Relaxed structures from a DFT study of an interstitial O2 molecule in amorphous Ga-Zn oxide (Ga:Zn = 5:1)

They can include metastable forms and reference structures, such as a clean host or a free molecule. Learned potentials proposed many of the starting structures, and made any amorphous part.

A periodic cell (Ga60O104Zn12, net moment 2 μB), relaxed in r2SCAN:
176
Lattice="12.7669 0 0 0 12.7669 0 0 0 12.7669" pbc="T T T"
O 5.453 11.527 0.022
Ga 3.686 7.032 0.141
O 12.228 12.143 0.097
O 10.947 3.917 0.167
O 0.777 5.192 0.206
O 7.589 0.505 0.314
O 0.541 2.192 0.348
O 11.989 9.191 0.283
Ga 5.88 9.798 0.368
Ga 11.784 1.098 0.539
Ga 1.196 8.952 0.535
O 2.689 0.252 0.737
Ga 7.134 2.272 0.651
Ga 1.267 11.773 0.675
Zn 10.936 10.843 0.811
O 10.581 6.521 0.924
O 5.895 3.971 1.028
O 4.624 8.555 0.96
O 2.822 3.082 1.246
O 7.567 9.776 1.177
O 8.089 6.01 1.345
Zn 4.448 12.548 1.317
Zn 8.275 11.809 1.398
O 3.025 6.076 1.586
Ga 1.736 1.59 1.71
Ga 11.473 7.996 1.737
O 0.563 7.645 1.807
O 1.643 10.267 1.845
Ga 4.511 3.055 1.901
Ga 11.21 3.623 1.962
Ga 1.092 5.874 1.96
O 5.278 1.403 2.139
O 0.638 0.086 2.192
O 11.093 1.79 2.167
Ga 6.667 5.266 2.24
O 10.154 9.345 2.221
O 7.921 2.224 2.397
O 12.723 4.359 2.634
Ga 9.647 6.145 2.624
O 10.077 11.948 2.607
Ga 8.154 8.879 2.711
O 5.338 6.426 2.835
Ga 4.865 8.202 2.772
O 4.385 11.215 2.873
O 9.835 4.345 2.955
O 7.16 12.116 3.042
Ga 6.757 1.105 3.286
Ga 2.75 10.42 3.292
Ga 3.656 5.63 3.362
O 11.245 7.01 3.35
O 6.31 9.105 3.403
Ga 10.426 0.741 3.577
O 1.466 2.089 3.605
O 4.306 3.878 3.56
O 8.501 7.253 3.596
O 1.774 5.533 3.715
Ga 5.997 10.891 3.738
O 7.013 4.323 3.787
O 3.387 8.725 3.766
Ga 10.27 10.505 3.814
Ga 8.609 3.305 3.926
Ga 0.884 0.309 3.959
O 3.643 0.901 4.204
Ga 0.749 3.743 4.235
O 8.668 9.659 4.425
O 11.959 0.403 4.635
O 1.828 11.57 4.556
O 9.191 1.6 4.653
O 11.76 9.774 4.696
Ga 11.848 7.9 4.809
O 6.315 1.806 4.946
Ga 5.576 3.581 4.913
O 4.184 0.129 4.952
O 11.968 3.123 5.245
O 3.754 6.298 5.16
Ga 8.739 7.978 5.399
O 6.54 11.069 5.503
O 10.037 11.556 5.456
O 9.066 4.087 5.622
Ga 1.913 6.143 5.615
O 0.535 7.349 5.701
Zn 3.753 8.364 5.698
O 1.603 4.314 5.87
O 10.448 7.497 6.001
O 3.771 10.304 6.111
Ga 8.387 10.975 6.114
Ga 12.146 1.422 6.202
O 4.19 2.624 6.28
O 7.485 7.053 6.336
Ga 11.695 10.904 6.31
Ga 10.662 3.756 6.368
O 6.129 4.444 6.424
Ga 2.159 11.124 6.368
Zn 5.162 6.041 6.581
Zn 8.627 1.383 6.68
Ga 5.599 1.519 6.737
O 1.195 1.614 6.687
Zn 7.932 5.199 6.662
Ga 2.465 2.971 6.83
O 0.732 10.057 6.805
Ga 5.3 10.968 6.835
O 5.077 7.945 7.074
O 8.429 9.331 7.06
O 2.524 7.539 7.177
O 12.251 12.51 7.173
O 10.594 1.998 7.272
O 8.162 12.323 7.405
O 5.123 12.679 7.506
O 10.991 4.998 7.647
Ga 11.003 6.841 7.649
Ga 0.922 8.391 7.612
Ga 6.806 8.355 7.618
O 7.042 2.095 7.681
O 2.508 12.31 7.713
O 10.947 10.248 7.868
O 6.085 10.108 8.247
Ga 0.942 0.318 8.275
O 12.526 7.302 8.421
O 2.484 3.648 8.52
O 4.662 5.724 8.484
Zn 6.529 3.735 8.601
O 8.086 4.87 8.596
Ga 3.724 7.331 8.614
Ga 9.565 9.332 8.729
O 9.717 7.455 8.858
Ga 3.985 12.506 9.008
Ga 10.996 1.537 9.13
Ga 7.527 11.901 9.088
O 0.067 1.659 9.223
O 7.075 7.573 9.255
Ga 11.628 11.151 9.382
Zn 10.926 4.509 9.481
O 1.485 8.836 9.509
Ga 3.576 4.705 9.588
O 0.601 11.653 9.578
Zn 1.063 3.241 9.716
Ga 8.43 6.302 9.65
O 8.412 10.383 9.71
O 3.392 1.2 9.805
O 2.526 6.252 9.806
O 3.531 10.884 9.799
O 10.574 12.63 9.793
O 10.043 2.845 9.94
O 4.5 8.324 9.956
Ga 5.217 10.057 9.965
O 5.804 11.929 10.032
O 5.228 3.744 10.176
O 10.946 9.719 10.285
Ga 1.818 10.455 10.305
O 7.927 0.325 10.486
O 12.552 4.368 10.524
Ga 1.254 7.295 10.552
Ga 5.978 7.421 10.782
Ga 4.223 2.301 10.936
O 9.949 5.409 11.088
O 2.757 3.531 11.175
O 7.458 6.196 11.316
O 12.336 7.046 11.307
O 6.362 9.251 11.412
Ga 9.49 12.75 11.372
Ga 11.168 8.44 11.505
Zn 8.415 9.753 11.58
Ga 6.383 0.053 11.678
Ga 9.693 3.159 11.739
Zn 6.283 4.605 11.772
O 4.944 6.254 11.852
O 9.391 8.118 11.876
Ga 11.885 5.307 11.995
O 5.448 1.636 12.105
O 1.573 10.451 12.109
O 10.29 1.395 12.238
O 7.928 3.389 12.182
O 2.172 7.8 12.189
Ga 8.999 6.389 12.484
O 9.37 11.265 12.468
Ga 1.649 3.64 12.629

A periodic cell (Ga60O104Zn12, net moment 2 μB), relaxed in HSE06:
176
Lattice="12.7669 0 0 0 12.7669 0 0 0 12.7669" pbc="T T T"
O 5.473 11.529 0.027
O 12.23 12.156 0.112
O 10.983 3.9 0.19
O 0.791 5.178 0.219
Ga 3.709 7.048 0.16
O 7.601 0.511 0.298
O 11.991 9.184 0.285
O 0.555 2.184 0.352
Ga 5.898 9.801 0.363
Ga 11.783 1.114 0.528
Ga 1.195 8.956 0.548
Ga 7.152 2.274 0.642
O 2.689 0.244 0.747
Ga 1.268 11.773 0.678
Zn 10.941 10.845 0.806
O 10.574 6.532 0.937
O 5.9 3.976 1.024
O 4.646 8.565 0.971
O 7.58 9.777 1.17
O 2.831 3.067 1.251
O 8.089 6 1.329
Zn 4.453 12.545 1.317
Zn 8.275 11.816 1.396
O 3.037 6.087 1.589
Ga 1.737 1.579 1.715
Ga 11.472 7.997 1.742
O 0.56 7.64 1.805
O 1.657 10.266 1.846
Ga 4.522 3.057 1.891
Ga 11.218 3.619 1.98
Ga 1.1 5.875 1.961
O 5.289 1.41 2.121
O 0.649 0.075 2.197
O 11.099 1.787 2.168
Ga 6.672 5.268 2.234
O 10.164 9.354 2.228
O 7.921 2.227 2.39
Ga 9.65 6.147 2.613
O 10.072 11.947 2.624
O 12.724 4.359 2.652
Ga 8.171 8.89 2.703
O 5.345 6.43 2.837
Ga 4.882 8.207 2.78
O 4.388 11.229 2.891
O 9.838 4.35 2.954
O 7.154 12.127 3.037
Ga 6.756 1.114 3.274
Ga 2.759 10.424 3.296
Ga 3.663 5.632 3.357
O 11.241 7.023 3.355
O 6.324 9.12 3.385
O 4.322 3.887 3.544
Ga 10.425 0.744 3.574
O 1.456 2.072 3.606
O 8.505 7.259 3.574
O 1.784 5.523 3.7
Ga 6.005 10.896 3.734
O 7.022 4.317 3.774
O 3.41 8.738 3.767
Ga 10.271 10.507 3.826
Ga 8.617 3.307 3.921
Ga 0.87 0.294 3.959
O 3.641 0.898 4.183
Ga 0.743 3.721 4.236
O 8.673 9.652 4.424
O 11.951 0.411 4.634
O 9.187 1.601 4.644
O 1.823 11.565 4.56
O 11.753 9.772 4.712
Ga 11.85 7.9 4.815
O 6.29 1.8 4.932
Ga 5.583 3.576 4.894
O 4.126 0.158 4.971
O 3.73 6.305 5.154
O 11.968 3.121 5.262
Ga 8.741 7.973 5.379
O 6.538 11.066 5.5
O 10.03 11.542 5.469
O 9.071 4.079 5.62
Ga 1.896 6.13 5.582
O 0.54 7.342 5.691
Zn 3.733 8.37 5.709
O 1.605 4.306 5.853
O 10.442 7.498 5.994
O 3.763 10.312 6.119
Ga 8.382 10.972 6.124
Ga 12.146 1.419 6.205
O 4.177 2.623 6.279
O 7.499 7.059 6.328
Ga 11.684 10.894 6.326
Ga 10.659 3.749 6.378
O 6.11 4.451 6.396
Ga 2.148 11.116 6.373
Zn 7.91 5.192 6.632
Zn 5.123 6.031 6.576
Zn 8.626 1.377 6.685
Ga 5.583 1.524 6.73
O 1.187 1.614 6.701
Ga 2.456 2.969 6.831
O 0.725 10.05 6.815
Ga 5.294 10.979 6.826
O 5.076 7.937 7.059
O 8.421 9.333 7.063
O 2.521 7.557 7.195
O 12.252 12.504 7.159
O 10.594 1.994 7.279
O 8.144 12.319 7.409
O 5.103 12.684 7.498
O 10.982 4.999 7.648
Ga 10.985 6.838 7.637
Ga 0.922 8.392 7.635
Ga 6.794 8.361 7.594
O 7.027 2.098 7.661
O 2.489 12.297 7.723
O 10.931 10.262 7.886
O 6.067 10.107 8.234
Ga 0.922 0.3 8.275
O 12.492 7.328 8.405
O 2.474 3.649 8.518
O 4.64 5.722 8.473
Zn 6.532 3.72 8.608
O 8.068 4.874 8.576
Ga 3.723 7.332 8.615
Ga 9.557 9.327 8.726
O 9.698 7.447 8.853
Ga 3.973 12.503 9.002
Ga 10.994 1.535 9.14
Ga 7.526 11.89 9.093
O 0.062 1.639 9.227
O 7.041 7.584 9.235
Ga 11.607 11.146 9.409
Zn 10.948 4.515 9.487
O 1.474 8.831 9.534
Ga 3.564 4.703 9.577
Ga 8.377 6.322 9.597
O 0.583 11.637 9.58
Zn 1.073 3.207 9.73
O 8.406 10.371 9.707
O 3.413 1.203 9.8
O 2.538 6.254 9.828
O 3.525 10.892 9.814
O 10.569 12.635 9.81
O 10.057 2.853 9.943
O 4.498 8.329 9.95
Ga 5.212 10.06 9.954
O 5.806 11.921 10.027
O 5.22 3.757 10.175
O 10.936 9.702 10.291
Ga 1.812 10.457 10.312
O 7.92 0.315 10.483
O 12.57 4.355 10.53
Ga 1.285 7.3 10.591
Ga 5.977 7.44 10.785
Ga 4.23 2.306 10.929
O 9.99 5.362 11.144
O 2.756 3.516 11.178
O 7.48 6.201 11.282
O 12.357 7.035 11.316
Ga 9.476 0.008 11.387
O 6.36 9.255 11.407
Ga 11.183 8.423 11.506
Zn 8.444 9.752 11.577
Ga 6.382 0.055 11.673
Ga 9.713 3.202 11.739
Zn 6.296 4.617 11.773
O 4.974 6.283 11.874
O 9.407 8.105 11.871
Ga 11.904 5.287 11.998
O 5.46 1.641 12.086
O 1.561 10.452 12.114
O 10.293 1.416 12.232
O 7.941 3.396 12.183
O 2.191 7.811 12.215
Ga 9.012 6.38 12.473
O 9.377 11.278 12.466
Ga 1.663 3.629 12.64

A periodic cell (Ga60O104Zn12, charge -1, net moment 1 μB), relaxed in r2SCAN:
176
Lattice="12.7669 0 0 0 12.7669 0 0 0 12.7669" pbc="T T T"
O 5.468 11.543 0.028
Ga 3.702 7.035 0.133
O 12.229 12.153 0.132
O 10.958 3.909 0.177
O 0.785 5.182 0.192
O 12.045 9.14 0.171
O 7.619 0.499 0.321
O 0.552 2.185 0.349
Ga 5.879 9.821 0.401
Ga 1.198 8.952 0.495
Ga 11.785 1.116 0.558
Ga 7.125 2.269 0.641
O 2.689 0.27 0.675
Ga 1.272 11.787 0.672
Zn 10.977 10.803 0.785
O 10.576 6.547 0.918
O 5.886 4.018 1.01
O 4.606 8.569 0.951
O 2.827 3.096 1.224
O 8.077 6.047 1.327
O 7.536 9.744 1.283
Zn 4.415 12.541 1.333
Zn 8.281 11.814 1.458
O 3.033 6.07 1.565
Ga 1.77 1.592 1.707
Ga 11.512 8.014 1.719
O 0.584 7.633 1.791
O 1.541 10.262 1.831
Ga 4.511 3.092 1.887
Ga 1.104 5.865 1.945
Ga 11.196 3.651 1.983
O 5.28 1.437 2.065
O 0.706 0.098 2.228
O 11.115 1.815 2.185
Ga 6.642 5.323 2.221
O 10.412 9.472 2.183
O 7.916 2.251 2.384
O 12.727 4.373 2.637
Ga 9.615 6.197 2.606
O 10.008 12.007 2.643
O 4.304 11.06 2.693
O 5.33 6.521 2.82
Ga 4.767 8.298 2.786
O 9.812 4.388 2.945
Ga 7.862 8.899 2.885
O 7.066 12.128 3.039
Ga 6.721 1.131 3.244
Ga 3.673 5.673 3.345
O 11.212 7.039 3.342
Ga 2.658 10.424 3.268
O 4.327 3.929 3.535
Ga 10.446 0.765 3.598
O 1.542 2.119 3.611
O 8.444 7.277 3.606
O 6.132 9.215 3.57
O 1.792 5.544 3.704
O 7.014 4.406 3.773
O 3.255 8.715 3.773
Ga 10.305 10.512 3.776
Ga 8.578 3.332 3.915
Ga 5.78 11.093 3.859
Ga 0.971 0.357 3.998
O 3.76 0.539 4.236
Ga 0.771 3.748 4.227
O 8.71 9.652 4.407
O 12.005 0.419 4.623
O 1.805 11.548 4.576
O 9.237 1.655 4.667
O 11.771 9.77 4.725
Ga 11.854 7.902 4.8
O 4.782 12.713 4.834
O 6.44 1.937 4.876
Ga 5.579 3.623 4.904
O 11.984 3.135 5.24
O 3.765 6.321 5.154
Ga 8.765 7.988 5.423
O 10.061 11.559 5.441
O 9.073 4.13 5.604
Ga 1.925 6.147 5.602
O 6.606 11.021 5.565
O 0.539 7.343 5.694
Zn 3.745 8.376 5.691
O 1.621 4.319 5.863
O 10.462 7.468 5.996
O 3.802 10.301 6.114
Ga 8.426 10.984 6.128
Ga 12.146 1.424 6.196
O 4.21 2.615 6.197
Ga 10.657 3.748 6.349
O 7.487 7.068 6.34
Ga 11.713 10.906 6.301
O 6.125 4.479 6.422
Ga 2.196 11.128 6.369
Ga 5.541 1.369 6.516
Zn 8.588 1.394 6.646
Zn 5.178 6.083 6.569
O 1.203 1.6 6.654
Zn 7.936 5.215 6.655
Ga 2.494 2.942 6.769
O 0.762 10.068 6.823
Ga 5.327 10.96 6.857
O 5.079 7.972 7.081
O 8.466 9.32 7.056
O 2.531 7.542 7.178
O 12.244 12.512 7.179
O 10.597 2.001 7.265
O 8.229 12.323 7.431
O 6.95 2.029 7.549
O 11.001 4.978 7.646
Ga 11.014 6.819 7.645
Ga 0.931 8.396 7.609
Ga 6.816 8.371 7.622
O 5.152 12.65 7.563
O 2.524 12.325 7.71
O 10.961 10.242 7.853
Ga 0.946 0.307 8.262
O 6.115 10.099 8.275
O 12.532 7.305 8.408
O 2.522 3.599 8.481
Zn 6.486 3.668 8.472
O 4.666 5.736 8.462
O 8.054 4.832 8.581
Ga 3.738 7.342 8.614
Ga 9.586 9.316 8.727
O 9.719 7.426 8.85
Ga 3.993 12.506 9.02
Ga 10.995 1.517 9.119
Ga 7.54 11.902 9.09
O 0.071 1.649 9.2
O 7.081 7.569 9.252
Ga 11.634 11.144 9.369
Zn 10.948 4.477 9.476
Ga 3.589 4.689 9.543
O 1.495 8.826 9.512
Ga 8.412 6.271 9.618
O 0.61 11.641 9.569
Zn 1.1 3.209 9.69
O 8.43 10.376 9.7
O 2.535 6.234 9.786
O 3.547 10.865 9.772
O 10.592 12.619 9.819
O 3.367 1.158 9.866
O 10.047 2.826 9.938
O 4.516 8.322 9.972
Ga 5.238 10.056 9.985
O 5.229 3.73 10.13
O 5.827 11.913 10.061
O 10.954 9.693 10.252
Ga 1.836 10.452 10.297
O 7.945 0.325 10.489
O 12.571 4.307 10.523
Ga 1.269 7.275 10.54
Ga 6 7.422 10.795
Ga 4.237 2.299 10.924
O 9.964 5.367 11.094
O 2.762 3.526 11.151
O 12.337 6.986 11.241
O 7.473 6.176 11.296
O 6.385 9.246 11.447
Ga 9.491 12.742 11.402
Ga 11.182 8.39 11.451
Zn 8.436 9.748 11.56
Ga 6.405 0.05 11.691
Ga 9.697 3.164 11.737
Zn 6.29 4.586 11.74
O 9.399 8.102 11.827
O 4.962 6.255 11.851
Ga 11.898 5.272 11.978
O 5.495 1.659 12.074
O 1.621 10.469 12.101
O 10.296 1.397 12.248
O 7.933 3.388 12.18
O 2.181 7.788 12.17
Ga 9.01 6.387 12.471
O 9.363 11.243 12.484
Ga 1.649 3.625 12.604

A periodic cell (Ga60O104Zn12, charge -1, net moment 1 μB), relaxed in HSE06:
176
Lattice="12.7669 0 0 0 12.7669 0 0 0 12.7669" pbc="T T T"
O 5.486 11.543 0.03
O 12.236 12.166 0.142
O 10.99 3.893 0.197
O 0.798 5.167 0.204
Ga 3.724 7.049 0.15
O 12.053 9.127 0.161
O 7.63 0.502 0.309
O 0.566 2.178 0.354
Ga 5.896 9.822 0.398
Ga 1.197 8.956 0.503
Ga 11.788 1.129 0.552
Ga 7.143 2.269 0.631
O 2.69 0.263 0.687
Ga 1.274 11.787 0.674
Zn 10.992 10.8 0.77
O 10.569 6.562 0.93
O 5.89 4.023 1.008
O 4.626 8.579 0.963
O 2.836 3.084 1.23
O 8.077 6.041 1.311
O 7.543 9.743 1.287
Zn 4.422 12.536 1.33
Zn 8.287 11.821 1.464
O 3.044 6.08 1.567
Ga 1.774 1.583 1.713
Ga 11.517 8.017 1.723
O 0.583 7.628 1.788
O 1.552 10.263 1.83
Ga 4.522 3.093 1.879
Ga 1.112 5.865 1.945
Ga 11.202 3.649 1.998
O 5.284 1.442 2.056
O 0.713 0.091 2.23
O 11.119 1.814 2.186
Ga 6.646 5.325 2.216
O 10.461 9.495 2.189
O 7.911 2.256 2.377
Ga 9.616 6.202 2.595
O 12.726 4.374 2.655
O 4.301 11.071 2.709
O 9.993 12.011 2.663
O 5.334 6.525 2.82
Ga 4.769 8.302 2.793
O 9.813 4.394 2.941
Ga 7.851 8.901 2.889
O 7.054 12.14 3.034
Ga 6.717 1.14 3.235
Ga 3.679 5.673 3.341
O 11.205 7.053 3.346
Ga 2.659 10.428 3.272
O 4.343 3.937 3.523
Ga 10.442 0.77 3.596
O 1.534 2.103 3.613
O 8.443 7.281 3.589
O 6.13 9.226 3.564
O 1.803 5.532 3.688
O 7.022 4.404 3.762
O 3.263 8.726 3.776
Ga 10.307 10.514 3.783
Ga 8.585 3.336 3.909
Ga 5.782 11.101 3.857
Ga 0.956 0.344 3.996
Ga 0.764 3.727 4.228
O 3.769 0.528 4.258
O 8.716 9.642 4.398
O 11.997 0.429 4.622
O 1.798 11.544 4.58
O 9.232 1.66 4.659
O 11.762 9.767 4.745
Ga 11.855 7.902 4.805
O 4.781 12.716 4.839
O 6.424 1.935 4.866
Ga 5.586 3.621 4.889
O 3.742 6.327 5.147
O 11.983 3.133 5.256
Ga 8.768 7.987 5.408
O 10.052 11.543 5.452
O 9.08 4.124 5.601
Ga 1.908 6.135 5.568
O 6.604 11.017 5.562
O 0.543 7.334 5.682
Zn 3.722 8.384 5.705
O 1.62 4.311 5.846
O 10.456 7.466 5.989
O 3.793 10.309 6.124
Ga 8.419 10.983 6.137
Ga 12.144 1.423 6.199
O 4.197 2.618 6.196
O 7.497 7.078 6.332
Ga 11.7 10.896 6.315
Ga 10.654 3.743 6.359
O 6.109 4.487 6.399
Ga 2.183 11.122 6.372
Ga 5.523 1.374 6.51
Zn 8.58 1.392 6.647
Zn 7.918 5.214 6.622
Zn 5.141 6.076 6.562
O 1.194 1.602 6.668
Ga 2.484 2.94 6.77
O 0.757 10.061 6.832
Ga 5.321 10.973 6.849
O 5.076 7.965 7.069
O 8.459 9.322 7.054
O 2.528 7.559 7.197
O 12.243 12.506 7.164
O 10.598 1.997 7.272
O 8.209 12.321 7.434
O 6.933 2.033 7.531
O 10.994 4.979 7.649
Ga 10.999 6.814 7.634
Ga 0.933 8.399 7.632
Ga 6.804 8.378 7.599
O 5.128 12.656 7.555
O 2.503 12.312 7.719
O 10.944 10.257 7.87
Ga 0.925 0.289 8.262
O 6.098 10.099 8.26
O 12.499 7.333 8.392
O 2.512 3.601 8.479
Zn 6.48 3.668 8.461
O 4.646 5.732 8.451
O 8.039 4.838 8.556
Ga 3.741 7.343 8.615
Ga 9.58 9.31 8.722
O 9.7 7.417 8.841
Ga 3.978 12.504 9.014
Ga 10.992 1.515 9.128
Ga 7.543 11.892 9.097
O 0.065 1.628 9.205
O 7.05 7.582 9.233
Ga 11.614 11.138 9.394
Zn 10.963 4.481 9.483
Ga 3.579 4.687 9.534
O 1.484 8.822 9.535
Ga 8.362 6.29 9.567
O 0.592 11.624 9.57
Zn 1.11 3.175 9.703
O 8.424 10.362 9.693
O 2.549 6.237 9.806
O 3.543 10.873 9.786
O 10.588 12.622 9.834
O 3.388 1.16 9.865
O 10.059 2.83 9.944
O 4.518 8.328 9.966
Ga 5.235 10.06 9.972
O 5.221 3.743 10.129
O 5.832 11.905 10.055
O 10.945 9.675 10.254
Ga 1.831 10.453 10.303
O 7.943 0.312 10.49
O 12.586 4.292 10.526
Ga 1.299 7.279 10.576
Ga 6.002 7.441 10.797
Ga 4.248 2.305 10.918
O 10.004 5.331 11.142
O 2.763 3.511 11.156
O 12.36 6.972 11.245
O 7.494 6.181 11.263
Ga 11.197 8.37 11.446
O 6.386 9.25 11.444
Ga 9.482 12.76 11.418
Zn 8.464 9.744 11.554
Ga 6.406 0.05 11.686
Ga 9.717 3.194 11.741
Zn 6.306 4.596 11.74
O 9.415 8.089 11.82
O 4.992 6.284 11.871
Ga 11.918 5.251 11.979
O 5.51 1.664 12.059
O 1.614 10.471 12.104
O 10.301 1.411 12.246
O 7.947 3.393 12.182
O 2.2 7.798 12.193
Ga 9.022 6.38 12.46
O 9.371 11.25 12.482
Ga 1.664 3.615 12.615

A periodic cell (Ga60O104Zn12, charge -2), relaxed in r2SCAN:
176
Lattice="12.7669 0 0 0 12.7669 0 0 0 12.7669" pbc="T T T"
Ga 3.686 7.017 0.136
O 5.544 11.56 0.075
O 7.687 0.535 0.244
O 10.993 3.853 0.207
O 0.757 5.185 0.206
O 12.22 12.15 0.152
O 0.56 2.167 0.332
O 11.981 9.166 0.251
Ga 5.857 9.81 0.393
Ga 11.77 1.122 0.526
Ga 1.168 8.941 0.532
O 2.679 0.238 0.698
Ga 7.108 2.249 0.703
Ga 1.246 11.772 0.704
Zn 10.919 10.833 0.82
O 10.564 6.506 0.913
O 4.61 8.523 0.928
O 5.861 4.037 1.015
O 7.573 9.708 1.147
O 2.807 3.096 1.229
O 8.058 6.048 1.3
Zn 4.415 12.506 1.313
Zn 8.258 11.824 1.387
O 3.007 6.055 1.568
Ga 1.768 1.584 1.702
Ga 11.453 7.979 1.726
O 0.542 7.622 1.801
Ga 4.496 3.102 1.886
O 1.536 10.251 1.871
O 5.246 1.436 2.002
Ga 11.189 3.611 2.014
Ga 1.084 5.855 1.96
O 0.701 0.107 2.245
O 11.111 1.775 2.181
Ga 6.63 5.332 2.219
O 10.198 9.355 2.201
O 7.793 2.161 2.464
O 4.39 10.895 2.536
Ga 9.6 6.126 2.602
O 10.133 11.943 2.617
O 12.729 4.335 2.654
Ga 8.081 8.899 2.739
O 5.309 6.511 2.815
Ga 4.836 8.311 2.768
O 9.764 4.317 2.932
O 7.196 12.091 2.983
Ga 2.744 10.424 3.244
O 11.216 6.983 3.341
Ga 6.518 1.02 3.355
Ga 3.662 5.682 3.355
O 6.289 9.165 3.435
O 4.315 3.93 3.539
Ga 10.475 0.718 3.604
O 1.601 2.111 3.64
O 8.473 7.253 3.575
O 1.778 5.544 3.718
O 7.016 4.442 3.773
O 3.336 8.726 3.796
Ga 10.307 10.489 3.799
Ga 5.916 11.003 3.767
Ga 8.503 3.243 3.92
Ga 0.994 0.359 4.009
Ga 0.789 3.745 4.25
O 4.963 12.673 4.205
O 8.726 9.635 4.413
O 12.04 0.404 4.648
O 1.97 11.629 4.551
O 9.294 1.622 4.683
O 11.785 9.753 4.7
Ga 11.833 7.879 4.792
O 6.498 2.019 4.922
Ga 5.583 3.658 4.911
O 11.992 3.134 5.248
O 3.757 6.322 5.164
Ga 8.733 7.98 5.381
O 10.078 11.549 5.446
O 6.621 10.875 5.538
O 4.725 0.027 5.617
O 9.058 4.103 5.588
Ga 1.924 6.172 5.625
O 0.53 7.363 5.683
Zn 3.767 8.413 5.717
O 1.602 4.345 5.894
O 10.432 7.464 5.982
Ga 8.418 10.972 6.113
Ga 12.152 1.432 6.213
O 4.212 2.719 6.232
O 3.807 10.285 6.249
Ga 10.642 3.746 6.343
O 7.456 7.108 6.329
Ga 11.729 10.914 6.306
O 6.137 4.519 6.425
Ga 2.247 11.181 6.372
Zn 8.58 1.391 6.635
Ga 5.546 1.455 6.617
Zn 7.94 5.245 6.598
Zn 5.17 6.093 6.585
O 1.209 1.622 6.678
Ga 2.492 2.978 6.8
O 0.782 10.112 6.787
Ga 5.304 11.242 6.771
O 5.051 7.954 7.112
O 8.475 9.335 7.079
O 2.5 7.537 7.177
O 12.252 12.524 7.199
O 10.605 2.013 7.275
O 8.184 12.324 7.393
O 7.004 2.11 7.571
O 10.981 4.991 7.639
Ga 10.983 6.835 7.637
Ga 0.915 8.433 7.594
Ga 6.771 8.482 7.58
O 2.545 12.364 7.747
O 5.295 0.009 7.891
O 10.978 10.242 7.861
O 6.068 10.199 8.217
Ga 0.95 0.328 8.289
O 12.498 7.348 8.383
O 2.514 3.59 8.527
Zn 6.489 3.726 8.484
O 8.064 4.882 8.543
O 4.644 5.723 8.488
Ga 3.714 7.333 8.604
Ga 9.569 9.352 8.736
O 9.707 7.45 8.867
Ga 7.427 11.882 9.046
Ga 10.976 1.541 9.132
Ga 3.955 12.517 9.121
O 0.055 1.666 9.219
O 7.012 7.641 9.216
Ga 11.621 11.17 9.376
Zn 10.89 4.512 9.481
Ga 8.32 6.358 9.534
O 1.458 8.839 9.514
Ga 3.572 4.698 9.593
O 0.6 11.657 9.586
Zn 1.055 3.248 9.694
O 8.405 10.396 9.71
O 2.496 6.241 9.783
O 3.511 10.867 9.833
O 10.575 12.638 9.81
O 10.022 2.848 9.948
Ga 5.21 10.041 9.944
O 3.28 1.131 10.003
O 4.466 8.322 9.962
O 5.228 3.725 10.14
O 5.822 11.828 10.182
O 10.95 9.72 10.271
Ga 1.802 10.451 10.324
O 7.907 0.349 10.409
O 12.541 4.355 10.516
Ga 1.245 7.29 10.552
Ga 5.954 7.426 10.784
Ga 4.225 2.309 10.951
O 2.779 3.579 11.185
O 9.989 5.324 11.172
O 7.461 6.181 11.238
O 12.319 7.022 11.277
Ga 9.425 0.002 11.369
O 6.341 9.218 11.435
Ga 11.161 8.427 11.479
Zn 8.381 9.747 11.584
Ga 6.417 0.062 11.682
Ga 9.69 3.183 11.762
Zn 6.298 4.57 11.75
O 4.935 6.234 11.829
O 9.383 8.102 11.83
Ga 11.86 5.28 12.006
O 5.502 1.666 12.073
O 1.562 10.446 12.128
O 10.296 1.397 12.211
O 2.157 7.786 12.189
O 7.931 3.399 12.251
Ga 8.985 6.381 12.445
O 9.357 11.263 12.461
Ga 1.632 3.636 12.613
